Computed properties of Li2HfI6 (R-3)

Li2HfI6 was modelled from Na2HfI6 (R-3; itself a constructed crystal) by replacing Na by Li.

The geometry is from r2SCAN+D3(BJ) (our DFT code, 500 eV cutoff) under symmetry constraints. Single-point runs followed with G0W0@PBEsol (VASP). Values from rVV10 (our DFT code) follow a separate relaxation.

Computing times, on virtual CPUs of a shared AMD EPYC server
Method | k-points | One run
r2SCAN+D3(BJ) (our DFT code) | 4×4×4 | 57 s on 1 CPU
r2SCAN+D3(BJ) (VASP) | 4×4×4 | not given
rVV10 (our DFT code) | 4×4×4 | 30 s on 1 CPU
r2SCAN (VASP) | 4×4×4 | not given
TASK (GPAW) | 4×4×4 | not given
HSE06+D3 (VASP) | 2×2×2 | not given
DD-r2SCANH (our DFT code) | 2×2×2 | 53 s on 1 CPU
G0W0@PBEsol (VASP) | 2×2×2 | not given
evGW0@r2SCAN (VASP) | 2×2×2 | not given
One run is the wall time to compute the 9-atom cell from scratch, at fixed geometry with those k-points, plus any analysis of its bands, orbitals and charges, which differs between methods. One run of DD-r2SCANH (our DFT code) leaves out the run for its permittivity. Semilocal runs correct the energies, forces and stresses of HSE06+D3 (VASP) for a coarse k-mesh, and a single run's time leaves them out.

The G0W0@PBEsol gap is rough, as its basis and k-mesh aren't fully converged. Spin-orbit coupling is left out of the properties listed below, though the crystal holds I. The formation energy's elemental references include the I2 molecule.

Trigonal, R-3 (No. 148, hexagonal axes), with a = 7.204 Å, c = 20.450 Å
Li 6c (0, 0, 0.3327)
I 18f (0.0018, 0.3221, 0.0813)
Hf 3a (0, 0, 0)

Li has 6 I at 2.96 Å; Hf has 6 I at 2.85 Å.

At 0 K, r2SCAN+D3(BJ) finds no imaginary vibration at the zone centre.

Property | r2SCAN+D3(BJ) | G0W0@PBEsol | rVV10
Band gap (eV) | 2.46 | 3.63 | 1.92
Formation energy (eV/atom) | −1.462 | n/a | −1.401
Volume per atom (Å³) | 34.04 | n/a | 33.94
Bulk modulus (GPa) | n/a | n/a | 17
Harmonic-mean electron mass (m_e) | 1.568 | n/a | 1.542
Harmonic-mean hole mass (m_e) | 0.71 | n/a | 0.54

In r2SCAN+D3(BJ) the gap is indirect; the valence edge is mainly I p; the conduction edge is mainly Hf d. The self-consistent evGW0@r2SCAN in the program VASP gives a band gap of 4.10 eV. Local-orbital vdW-DF in the program SIESTA disagrees on the harmonic-mean hole mass, giving 1.01 m_e.